Relaxed structures from a DFT study of the gas-phase ligand exchange Al(C2H5)3 + BH3 → AlH(C2H5)2 + BH2CH2CH3

They can include metastable forms and fragments. Learned potentials proposed many of the starting structures.

A free molecule (1 B, 2 C and 7 H atoms, singlet), relaxed in ωB97X-D3(BJ):
10
pbc="F F F"
B 0.873 0.132 1.171
H 0.239 0.905 1.842
H 1.933 -0.249 1.592
C 0.321 -0.421 -0.178
H 1.138 -0.521 -0.916
H 0.084 -1.479 0.076
C -0.906 0.268 -0.782
H -0.675 1.305 -1.071
H -1.733 0.311 -0.055
H -1.275 -0.252 -1.681

The products' complex (1 Al, 1 B, 6 C and 18 H atoms, singlet), relaxed in ωB97X-D3(BJ):
26
pbc="F F F"
Al 0.326 0.338 -0.274
C 1.639 0.091 1.148
H 1.27 0.59 2.063
H 1.703 -0.978 1.419
C 3.029 0.634 0.776
H 3.76 0.514 1.592
H 2.994 1.708 0.528
H 3.444 0.121 -0.107
C 0.652 1.388 -1.881
H 1.565 0.979 -2.357
H 0.951 2.402 -1.553
C -0.486 1.477 -2.907
H -1.393 1.922 -2.468
H -0.211 2.087 -3.784
H -0.776 0.48 -3.278
C -2.273 -1.484 1.017
H -3.18 -0.994 1.412
H -2.631 -2.426 0.565
C -1.314 -1.8 2.169
H -1.786 -2.42 2.949
H -0.424 -2.345 1.812
H -0.954 -0.879 2.657
B -1.671 -0.566 -0.144
H -2.346 -0.289 -1.101
H -1.292 0.565 0.362
H -0.596 -1.116 -0.614

An intermediate (1 Al, 1 B, 6 C and 18 H atoms, singlet), relaxed in ωB97X-D3(BJ):
26
pbc="F F F"
Al -0.846 0.092 -0.159
C 0.839 -1.29 0.223
H 1.013 -0.208 0.481
H 1.266 -1.744 1.13
C 1.687 -1.621 -1.008
H 1.751 -2.712 -1.131
H 2.711 -1.223 -0.926
H 1.241 -1.218 -1.93
C -1.494 1.029 1.426
H -2.526 0.688 1.629
H -1.581 2.105 1.187
C -0.634 0.838 2.685
H 0.386 1.235 2.548
H -1.059 1.349 3.566
H -0.534 -0.228 2.946
C -0.474 1.011 -1.841
H -0.341 0.314 -2.685
H -1.369 1.611 -2.091
C 0.744 1.945 -1.719
H 0.906 2.554 -2.625
H 1.674 1.379 -1.544
H 0.635 2.65 -0.876
B -0.686 -2.016 0.23
H -1.217 -1.953 1.315
H -1.505 -1.468 -0.602
H -0.585 -3.12 -0.229
